Relaxed structures: MoTeS on ZrSeS

In the stack, the two sheets are strained by up to about 3% to share a cell.

The stack (Mo9S16Se7Te9Zr7), relaxed in r2SCAN+rVV10:
48
Lattice="9.9726 0 0 -4.9863 8.6365 0 0 0 23.6499" pbc="T T F"
Se 2.138 0.41 7.013
Se 8.548 1.645 7.013
Se 4.986 2.879 7.011
Se 1.424 4.114 7.013
Se -2.136 5.347 7.013
Se 4.273 6.58 7.013
Se 0.712 7.813 7.013
Zr 0 0 8.62
Zr 6.411 1.234 8.622
Zr 2.85 2.468 8.622
Zr -0.712 3.702 8.622
Zr 5.698 4.935 8.622
Zr 2.136 6.17 8.622
Zr -1.424 7.402 8.622
S 4.274 0.82 9.993
S 0.716 2.055 9.981
S 7.125 3.292 9.991
S 3.562 4.524 9.994
S 0.001 5.759 9.994
S -3.566 6.988 9.989
S 2.845 8.229 9.987
S 0.307 2.09 13.294
S 3.633 2.092 13.279
S 6.958 2.084 13.282
S -1.354 4.968 13.277
S 1.969 4.968 13.277
S 5.299 4.969 13.276
S 0.312 7.846 13.275
S 3.639 7.844 13.287
S -3.01 7.852 13.284
Mo 0.311 0.17 14.762
Mo 3.636 0.172 14.758
Mo 6.959 0.168 14.759
Mo -1.355 3.049 14.76
Mo 1.972 3.05 14.759
Mo 5.296 3.049 14.757
Mo -3.014 5.928 14.758
Mo 0.309 5.927 14.757
Mo 3.635 5.925 14.758
Te 0.309 2.089 16.663
Te 3.634 2.089 16.662
Te 6.958 2.089 16.662
Te -1.353 4.968 16.662
Te 1.972 4.968 16.662
Te 5.296 4.968 16.661
Te -3.014 7.847 16.662
Te 0.31 7.847 16.662
Te 3.634 7.846 16.663
